Relaxed crystal structures

Ca11Fe2N10 (Cm), relaxed in r2SCAN:
{"group": "Cm", "cell": {"a": 6.299, "b": 10.379, "c": 12.312, "beta": 94.23}, "sites": [["Ca", "2a", 0, 0, 0], ["Ca", "2a", -0.201, 0, 0.6349], ["Ca", "2a", 0.2263, 0, 0.256], ["Ca", "4b", 0.2058, 0.2082, 0.5021], ["Ca", "4b", 0.3261, 0.3067, 0.2484], ["Ca", "4b", 0.4046, 0.1952, 1.0167], ["Ca", "4b", 0.2531, 0.1994, 0.7562], ["Fe", "2a", 0.6388, 0, 0.3856], ["Fe", "2a", 0.5814, 0, 0.8781], ["N", "2a", 0.3119, 0, 0.8886], ["N", "2a", 0.9039, 0, 0.3644], ["N", "4b", 0.1147, 0.1661, 0.1318], ["N", "4b", -0.0391, 0.1978, 0.6321], ["N", "4b", 0.2128, 0.3578, 0.9023], ["N", "4b", 0.5015, 0.1433, 0.3692]]}

SrCaFeO3Cl (P4/nmm), relaxed in r2SCAN:
{"group": "P4/nmm", "origin": 2, "cell": {"a": 3.854, "c": 14.045}, "sites": [["Sr", "2c", 0.25, 0.25, 0.0977], ["Ca", "2c", 0.25, 0.25, 0.3434], ["Fe", "2c", 0.25, 0.25, 0.7857], ["O", "2c", 0.25, 0.25, 0.9223], ["O", "4f", 0.75, 0.25, 0.2387], ["Cl", "2c", 0.25, 0.25, 0.5758]]}

CaFeO2 (P-421m), relaxed in r2SCAN:
{"group": "P-42_1m", "cell": {"a": 5.476, "c": 3.327}, "sites": [["Ca", "2c", 0, 0.5, 0.4499], ["Fe", "2a", 0, 0, 0], ["O", "4e", 0.231, 0.731, 0.9206]]}

LiCa2FeN2 (P42/mnm), relaxed in r2SCAN:
{"group": "P4_2/mnm", "cell": {"a": 5.314, "c": 6.671}, "sites": [["Li", "2a", 0, 0, 0], ["Ca", "4d", 0, 0.5, 0.25], ["Fe", "2b", 0, 0, 0.5], ["N", "4f", 0.258, 0.258, 0]]}

Ca2FeAlPO3 (P4/nmm), relaxed in r2SCAN:
{"group": "P4/nmm", "origin": 2, "cell": {"a": 3.694, "c": 15.001}, "sites": [["Ca", "2c", 0.25, 0.25, 0.1929], ["Ca", "2c", 0.25, 0.25, 0.4169], ["Fe", "2a", 0.75, 0.25, 0], ["Al", "2c", 0.25, 0.25, 0.6869], ["P", "2c", 0.25, 0.25, 0.9121], ["O", "2c", 0.25, 0.25, 0.5673], ["O", "4f", 0.75, 0.25, 0.2918]]}

Ca3FeRhO6 (R-3c), relaxed in r2SCAN:
{"group": "R-3c", "cell": {"a": 9.15, "c": 10.746}, "sites": [["Ca", "18e", 0.3689, 0, 0.25], ["Fe", "6a", 0, 0, 0.25], ["Rh", "6b", 0, 0, 0], ["O", "36f", 0.0205, 0.1787, 0.3796]]}

Ca2FeO4 (Cmce), relaxed in r2SCAN:
{"group": "Cmce", "cell": {"a": 5.282, "b": 11.613, "c": 5.362}, "sites": [["Ca", "8f", 0, 0.143, 0.4866], ["Fe", "4a", 0, 0, 0], ["O", "8e", 0.25, 0.488, 0.25], ["O", "8f", 0, 0.1631, 0.0372]]}

CaFeOSe (Pnma), relaxed in r2SCAN:
{"group": "Pnma", "cell": {"a": 5.897, "b": 3.91, "c": 13.035}, "sites": [["Ca", "4c", 0.2467, 0.25, 0.0819], ["Fe", "4c", 0.1137, 0.25, 0.7929], ["O", "4c", 0.2995, 0.25, 0.6751], ["Se", "4c", 0.2432, 0.25, 0.4029]]}

Ca2CuFeO3Se (P4/nmm), relaxed in r2SCAN:
{"group": "P4/nmm", "origin": 2, "cell": {"a": 3.835, "c": 15.341}, "sites": [["Ca", "2c", 0.25, 0.25, 0.199], ["Ca", "2c", 0.25, 0.25, 0.4158], ["Cu", "2a", 0.75, 0.25, 0], ["Fe", "2c", 0.25, 0.25, 0.6836], ["O", "2c", 0.25, 0.25, 0.5608], ["O", "4f", 0.75, 0.25, 0.2947], ["Se", "2c", 0.25, 0.25, 0.896]]}
